Relaxed structures: R-3m Sr3P2O8(0001) on R-3c LaAlO3(0001)

2 cells of Sr3P2O8(0001) on 2 of LaAlO3(0001), with [1-210] along [2-1-10]; the film is strained by −0.3% and −0.3% in the plane and +0.4% along its normal. The learned potential PET-MAD placed the film on the substrate, for up to three pairs of terminations. DFT then relaxed up to 6 Å on each side of the interface, with the rest of the substrate held and the rest of the film rigid, and the same atoms of each slab alone.

The interface (18 Al, 18 La, 102 O, 12 P and 18 Sr atoms), relaxed in r2SCAN+rVV10:
168
Lattice="-2.6748 4.6329 0 -8.0244 -4.6329 0 0 0 53.76" pbc="T T F"
O -5.95 2.6 6.809
La -5.327 -2.929 7.07
O -6.594 -0.942 7.233
O -9.304 -0.268 7.372
Al -8.057 -1.295 8.25
Al -5.385 3.041 8.347
O -2.523 -0.035 9.145
O -6.782 -2.535 9.208
O -9.333 -2.216 9.233
La -10.658 -0.005 9.227
O -4.114 2.171 9.203
O -4.148 -2.184 9.27
La -5.385 -0.006 9.313
O -7.773 -0.012 9.481
Al -2.652 1.532 10.2
Al -5.378 -3.07 10.393
La -8.071 -1.582 11.443
O -5.556 -1.486 11.395
O -3.944 0.643 11.385
O -1.303 0.866 11.425
O -2.798 3.088 11.386
La -2.634 -1.514 11.484
O -9.307 0.681 11.47
O -6.605 1.007 11.498
Al -5.362 0.017 12.516
Al 0 0.002 12.507
O -7.874 -3.089 13.605
La -5.35 -3.089 13.605
O -9.437 -0.902 13.605
O -4.087 -0.902 13.605
O -6.762 -0.642 13.605
O -1.413 -0.642 13.605
O -5.199 1.544 13.605
La -2.675 1.544 13.605
Al -8.024 -1.544 14.694
Al -2.675 -1.544 14.694
O -6.612 -2.186 15.783
O -8.175 0 15.783
La -5.35 0 15.783
O -2.825 0 15.783
La 0 0 15.783
O -6.612 2.186 15.783
O -1.262 2.186 15.783
O -3.937 2.447 15.783
Al -5.35 -3.089 16.872
Al -2.675 1.544 16.872
O -6.762 -3.73 17.96
La -8.024 -1.544 17.96
O -5.199 -1.544 17.96
La -2.675 -1.544 17.96
O -6.762 0.642 17.96
O -1.413 0.642 17.96
O -4.087 0.902 17.96
O -2.524 3.089 17.96
Al -5.35 0 19.049
Al 0 0 19.049
O -8.175 -3.089 20.138
La -5.35 -3.089 20.138
O -6.612 -0.902 20.138
O -9.287 -0.642 20.138
O -3.937 -0.642 20.138
O -5.5 1.544 20.138
La -2.675 1.544 20.138
O -3.937 3.73 20.138
Al -5.327 3.085 21.22
Al -8.017 -1.547 21.252
La -7.988 -4.612 22.316
O -6.712 -2.437 22.317
O -9.412 -2.189 22.33
La -5.375 -0.015 22.256
O -2.456 -0.022 22.297
O -4.075 2.14 22.261
O -4.058 -2.164 22.395
O -7.863 0.002 22.377
Al -2.645 1.515 23.399
Al -5.363 -3.092 23.552
O -3.93 0.552 24.32
La -2.633 -1.506 24.388
O -2.946 3.046 24.387
O -9.37 0.639 24.518
O -1.24 0.879 24.495
La -8.072 -1.613 24.553
O -5.567 -1.53 24.607
O -6.577 0.961 24.585
Al -5.283 0.044 25.327
Al -2.588 4.386 25.519
O -9.349 -1.247 26.469
O -1.081 -0.276 26.847
O -4.643 0.363 26.865
La -2.552 1.413 27.286
Sr -10.257 -0.159 28.875
Sr -5.323 -0.351 29.001
O -9.07 -2.564 29.303
O -3.834 2.332 29.293
O -2.647 -0.25 29.384
O -6.349 2.097 29.387
O -6.579 -2.541 29.467
O -7.833 -0.388 29.529
P -5.151 2.922 29.876
P -7.857 -1.855 29.978
O -10.496 -0.303 31.303
O -5.195 -0.267 31.371
Sr -7.75 1.339 31.383
Sr -2.492 1.375 31.378
O -5.084 2.876 31.416
O -7.97 -1.957 31.497
P -10.499 -0.246 32.833
P -5.15 -0.243 32.898
O -9.232 0.486 33.344
O -5.137 -1.697 33.419
O -6.407 0.488 33.42
O -3.885 0.495 33.384
O -1.058 0.489 33.354
O -2.481 2.944 33.399
Sr -7.82 -1.78 33.908
Sr -5.145 2.853 33.908
Sr -7.819 1.308 35.477
Sr -2.469 1.308 35.477
O -7.819 -3.41 36.017
O -9.241 -0.969 36.012
O -6.399 -0.967 36.012
O -3.892 -0.969 36.012
O -5.144 1.223 36.017
O -3.724 3.666 36.012
P -10.494 -0.234 36.539
P -5.145 -0.234 36.539
O -7.821 1.301 37.92
O -2.472 1.301 37.92
Sr -7.818 -1.778 37.995
Sr -5.144 2.855 37.995
O -10.494 -0.235 38.069
O -5.144 -0.235 38.069
P -7.82 1.306 39.45
P -2.47 1.306 39.45
O -6.398 -2.593 39.977
O -7.817 -0.149 39.977
O -2.468 -0.149 39.977
O -6.566 2.042 39.975
O -3.724 2.04 39.977
O -1.217 2.042 39.975
Sr -10.495 -0.236 40.514
Sr -5.145 -0.236 40.514
Sr -7.819 -1.78 42.083
Sr -5.144 2.853 42.083
O -5.142 -1.867 42.605
O -9.08 0.583 42.6
O -6.558 0.581 42.597
O -3.731 0.583 42.6
O -1.209 0.581 42.597
O -2.468 2.766 42.605
P -7.818 1.308 43.111
P -2.469 1.308 43.111
O -7.811 -1.788 44.509
O -5.136 2.845 44.509
Sr -10.498 -0.229 44.638
Sr -5.148 -0.229 44.638
O -7.814 1.302 44.645
O -2.464 1.302 44.645
P -7.818 -1.781 46.05
P -5.143 2.852 46.05
O -7.817 -3.224 46.592
O -9.071 -1.057 46.581
O -6.568 -1.055 46.588
O -3.721 -1.057 46.581
O -5.143 1.409 46.592
O -3.894 3.578 46.588
Sr -7.82 1.309 46.958
Sr -2.47 1.309 46.958

The strained slab of R-3m Sr3P2O8(0001) alone (48 O, 12 P and 18 Sr atoms), relaxed in r2SCAN+rVV10:
78
Lattice="-2.6748 4.6329 0 -8.0244 -4.6329 0 0 0 32" pbc="T T F"
Sr -10.485 -0.237 7.039
Sr -5.136 -0.237 7.039
O -9.064 -2.503 7.398
O -6.56 -2.507 7.398
O -7.808 -0.337 7.396
O -2.459 -0.337 7.396
O -6.389 2.13 7.398
O -3.886 2.126 7.398
P -7.811 -1.781 7.936
P -5.136 2.851 7.936
O -10.486 -0.234 9.347
O -5.136 -0.234 9.347
Sr -7.81 1.305 9.359
Sr -2.461 1.305 9.359
O -7.811 -1.779 9.476
O -5.136 2.853 9.476
P -10.486 -0.237 10.882
P -5.136 -0.237 10.882
O -5.135 -1.695 11.387
O -9.224 0.491 11.391
O -6.398 0.49 11.391
O -3.874 0.491 11.391
O -1.048 0.49 11.391
O -2.461 2.938 11.387
Sr -7.811 -1.781 11.912
Sr -5.136 2.851 11.912
Sr -7.81 1.307 13.481
Sr -2.46 1.307 13.481
O -7.81 -3.412 14.021
O -9.232 -0.97 14.016
O -6.39 -0.969 14.016
O -3.882 -0.97 14.016
O -5.135 1.221 14.021
O -3.715 3.664 14.016
P -10.485 -0.236 14.544
P -5.136 -0.236 14.544
O -7.812 1.3 15.925
O -2.462 1.3 15.925
Sr -7.809 -1.779 15.999
Sr -5.134 2.854 15.999
O -10.485 -0.237 16.074
O -5.135 -0.237 16.074
P -7.811 1.305 17.454
P -2.461 1.305 17.454
O -6.389 -2.594 17.981
O -7.808 -0.151 17.981
O -2.459 -0.151 17.981
O -6.557 2.04 17.979
O -3.715 2.039 17.981
O -1.208 2.04 17.979
Sr -10.486 -0.237 18.518
Sr -5.136 -0.237 18.518
Sr -7.81 -1.782 20.087
Sr -5.135 2.851 20.087
O -5.133 -1.868 20.609
O -9.071 0.581 20.604
O -6.549 0.579 20.601
O -3.722 0.581 20.604
O -1.2 0.579 20.601
O -2.458 2.765 20.609
P -7.809 1.307 21.116
P -2.459 1.307 21.116
O -7.802 -1.789 22.513
O -5.127 2.844 22.513
Sr -10.489 -0.231 22.643
Sr -5.139 -0.231 22.643
O -7.804 1.3 22.65
O -2.455 1.3 22.65
P -7.808 -1.782 24.055
P -5.134 2.851 24.055
O -7.808 -3.225 24.597
O -9.062 -1.058 24.586
O -6.559 -1.056 24.593
O -3.712 -1.058 24.586
O -5.134 1.407 24.597
O -3.885 3.577 24.593
Sr -7.811 1.307 24.962
Sr -2.461 1.307 24.962
